Relaxed surfaces of BiLiCs2O3 (P213)

Miller indices refer to the conventional cell with roughly a = 8.8 Å. A slab's termination, or an adsorbate's site, needn't be the most stable one. Unless it was free, the lattice is the bulk crystal's, which may come from another functional.

A (110) slab (8 Bi, 16 Cs, 8 Li and 24 O atoms), relaxed in r2SCAN:
56
Lattice="8.9181 0 0 0 12.6121 0 0 0 28.8694" pbc="T T F"
O 0.03 1.692 8.546
Cs 2.34 3.036 9.315
Cs 6.703 2.928 9.642
O 2.191 6.122 9.674
Cs 2.24 9.407 9.677
Cs 6.756 9.573 9.707
Bi 8.798 0.171 9.852
Bi 0.148 6.219 9.861
O 6.758 12.503 9.936
Li 3.757 6.642 10.215
Li 5.01 12.515 10.595
O 0.097 7.855 11.13
O 8.819 4.731 11.248
O 4.627 7.784 11.21
O 4.302 10.833 11.217
O 4.306 1.53 11.286
O 8.914 1.345 11.556
Li 0.627 3.074 11.958
Bi 4.668 9.343 12.568
O 6.694 9.512 12.743
Bi 4.263 2.907 12.798
Li 8.343 8.57 12.785
Cs 2.266 0.002 12.928
Cs 6.694 6.145 12.872
Cs 2.042 6.215 12.905
O 2.249 3.215 12.954
Cs 6.743 12.602 13
O 4.48 1.654 14.425
O 0.021 7.805 14.445
O 6.708 6.244 15.916
Cs 2.284 9.469 15.869
Cs 6.725 9.457 15.941
Cs 6.501 3.244 15.965
Cs 2.235 3.314 15.997
Li 3.884 0.889 16.085
Bi 8.722 6.552 16.071
O 2.235 12.559 16.126
Bi 0.209 0.116 16.301
Li 5.086 6.385 16.911
O 4.455 8.114 17.314
O 4.36 4.728 17.621
O 8.765 7.929 17.583
O 4.556 1.604 17.739
O 0.168 1.675 17.659
O 8.762 11.238 17.652
Li 0.551 9.556 18.274
Li 8.216 2.817 18.654
O 2.299 9.568 18.933
Bi 4.607 3.24 19.008
Bi 4.339 9.288 19.017
Cs 6.699 0.052 19.193
O 6.651 3.337 19.195
Cs 2.244 6.531 19.228
Cs 2.297 12.498 19.163
Cs 6.799 6.423 19.554
O 4.489 7.767 20.323

A (111) slab (8 Bi, 16 Cs, 8 Li and 24 O atoms), relaxed in r2SCAN with the first 27 atoms held:
56
Lattice="12.6121 0 0 6.3061 10.9224 0 0 0 25.3208" pbc="T T F"
O 7.821 2.666 11.018
O 11.098 2.667 11.02
O 4.704 2.816 11.018
O 6.393 5.44 11.018
Cs 15.686 5.416 11.002
Cs 9.459 5.552 11.002
O 17.366 8.278 11.02
O 9.373 10.9 11.02
Cs 12.691 10.877 11.002
Cs 0 0 11.131
Li 3.984 1.341 11.982
Li 9.459 2.78 11.982
Li 5.475 6.802 11.982
Li 12.612 7.282 13.339
Cs 6.306 3.641 13.561
Cs 12.574 3.663 13.624
O 10.973 6.337 13.553
O 14.25 6.335 13.553
Cs 9.498 9.124 13.624
Cs 15.765 9.058 13.624
O 12.613 9.173 13.553
O 4.705 0.925 13.694
O 9.458 3.612 13.694
O 4.755 6.385 13.694
Bi 9.694 5.325 14.8
Bi 15.765 5.733 14.8
Bi 12.377 10.787 14.8
Cs 12.612 7.282 7.865
Li 0 0 8.195
Cs 3.108 1.532 8.326
Cs 9.731 1.926 8.326
Cs 6.079 7.465 8.326
O 12.673 1.865 8.534
O 7.89 9.937 8.534
O 17.273 10.043 8.534
O 11.244 4.751 8.794
O 15.487 7.362 8.794
O 11.104 9.731 8.794
Bi 12.52 3.503 9.75
Bi 15.931 9.091 9.75
Bi 9.386 9.251 9.75
Bi 6.306 3.641 10.013
Bi 0 0 15.434
Cs 3.2 1.814 16.113
Cs 9.441 1.865 16.113
Cs 6.277 7.244 16.113
O 11.039 4.599 16.209
O 15.722 7.261 16.209
O 11.075 9.985 16.209
Cs 12.612 7.282 16.348
O 12.866 1.815 16.357
O 7.751 9.795 16.357
O 17.219 10.235 16.357
Li 12.159 3.369 16.771
Li 16.227 8.846 16.771
Li 9.45 9.63 16.771

A (210) slab (12 Bi, 24 Cs, 12 Li and 36 O atoms), relaxed in r2SCAN:
84
Lattice="8.9181 0 0 0 19.9415 0 0 0 28.4015" pbc="T T F"
O 4.239 9.99 8.254
O 2.272 16.217 8.286
Bi 0.253 15.981 8.351
Li 3.928 16.318 8.743
Cs 6.084 8.247 9.097
Cs 1.883 8.795 9.192
Cs 2.251 19.077 9.218
Li 1.136 12.711 9.285
Cs 6.804 19.225 9.271
O 0.178 14.194 9.365
O 8.823 4.377 9.745
Bi 4.269 11.313 9.786
O 0.031 17.189 10.019
O 2.225 11.543 10.083
O 4.777 17.005 10.125
Bi 8.774 2.434 10.309
O 6.753 2.058 10.429
Cs 6.696 14.77 10.983
Li 5.036 1.754 11.104
Cs 2.332 5.017 11.146
O 4.368 19.898 11.12
O 4.61 9.801 11.161
Cs 2.198 15.151 11.246
Cs 6.662 4.879 11.475
Li 8.312 17.221 11.813
Bi 4.745 18.047 11.908
O 2.099 7.912 12.112
O 6.752 18.213 12.19
O 0.096 2.83 12.335
O 4.359 3.017 12.367
Bi 0.066 7.84 12.456
Li 3.816 8.702 12.49
Cs 2.15 11.015 13.068
O 0.046 15.953 13.085
Cs 6.585 10.928 13.168
Cs 2.281 1.005 13.273
Cs 6.848 1.035 13.33
O 8.84 6.009 13.369
Li 0.638 4.222 13.493
O 6.702 13.98 13.926
O 8.892 9.037 14.119
Bi 8.724 14.195 14.123
Bi 4.265 3.752 14.279
O 4.433 8.91 14.282
O 2.243 3.968 14.475
Li 5.097 13.726 14.908
O 4.381 11.938 15.033
Cs 2.388 16.912 15.072
Cs 6.74 16.942 15.128
Cs 2.126 7.019 15.234
O 4.506 1.994 15.316
Cs 6.609 6.933 15.333
Li 8.275 9.246 15.912
Bi 4.525 10.107 15.945
O 8.818 14.93 16.035
O 4.555 15.117 16.067
O 2.293 19.676 16.211
O 6.558 10.035 16.29
Bi 0.286 19.841 16.493
Li 3.853 0.726 16.589
Cs 2.203 13.069 16.927
Cs 6.657 2.796 17.156
O 0.151 8.147 17.241
Cs 6.791 12.931 17.255
Li 0.577 16.193 17.297
O 8.827 17.991 17.282
Cs 2.237 3.177 17.419
O 2.294 15.89 17.973
Bi 4.315 15.513 18.093
O 0.318 0.942 18.276
O 6.684 6.404 18.319
O 4.49 0.759 18.383
Bi 8.728 6.635 18.615
O 4.364 13.57 18.656
O 4.637 3.753 19.036
Li 5.595 5.236 19.116
Cs 2.345 18.664 19.131
Cs 6.342 9.153 19.209
Cs 6.71 18.812 19.184
Cs 1.625 9.701 19.304
Li 8.387 1.629 19.658
O 6.731 1.73 20.116
Bi 4.712 1.967 20.051
O 8.698 7.957 20.148

A (100) slab (8 Bi, 16 Cs, 8 Li and 24 O atoms), relaxed in r2SCAN with the first 34 atoms held:
56
Lattice="8.9181 0 0 0 8.9181 0 0 0 34.3278" pbc="T T F"
Cs 2.285 6.633 12.649
O 8.856 0.06 12.679
Cs 2.202 2.202 12.678
O 0.062 4.52 12.731
Cs 6.716 6.661 12.732
Cs 6.633 2.174 12.761
Li 0.588 8.331 14.347
Bi 8.752 4.625 14.768
O 6.715 4.397 14.874
O 4.399 6.715 14.873
O 2.256 0.062 14.995
O 8.858 6.662 14.996
Bi 4.293 8.752 15.101
Li 5.047 5.047 15.522
Cs 2.174 2.285 17.108
Cs 2.257 6.716 17.137
O 4.521 8.858 17.138
Cs 6.661 2.257 17.191
O 4.397 4.399 17.19
Cs 6.744 6.744 17.22
Li 3.871 0.588 18.806
Bi 4.625 4.293 19.227
O 0.06 2.203 19.332
O 6.662 4.521 19.333
O 4.52 2.256 19.455
O 2.203 8.856 19.454
Bi 0.166 0.166 19.56
Li 8.331 3.871 19.981
O 8.856 0.06 21.597
Cs 2.202 2.202 21.596
O 0.062 4.52 21.649
Cs 2.285 6.633 21.567
Cs 6.633 2.174 21.679
Cs 6.716 6.661 21.65
Cs 7.161 2.855 8.07
Cs 2.329 2.185 8.197
O 4.565 3.805 8.215
Bi 4.688 4.19 10.2
O 0.168 2.191 10.344
O 6.714 4.342 10.437
Li 3.782 0.608 10.505
O 2.189 8.807 10.523
Bi 0.15 0.145 10.626
O 4.512 2.178 10.726
Li 8.395 3.837 11.083
Li 0.523 8.296 23.245
O 4.406 6.637 23.602
Bi 8.768 4.604 23.702
O 6.729 4.347 23.805
Li 5.136 5.067 23.823
O 2.205 8.801 23.891
O 8.75 6.65 23.984
Bi 4.23 8.649 24.128
Cs 6.589 6.644 26.13
O 4.353 8.264 26.113
Cs 1.757 7.314 26.257
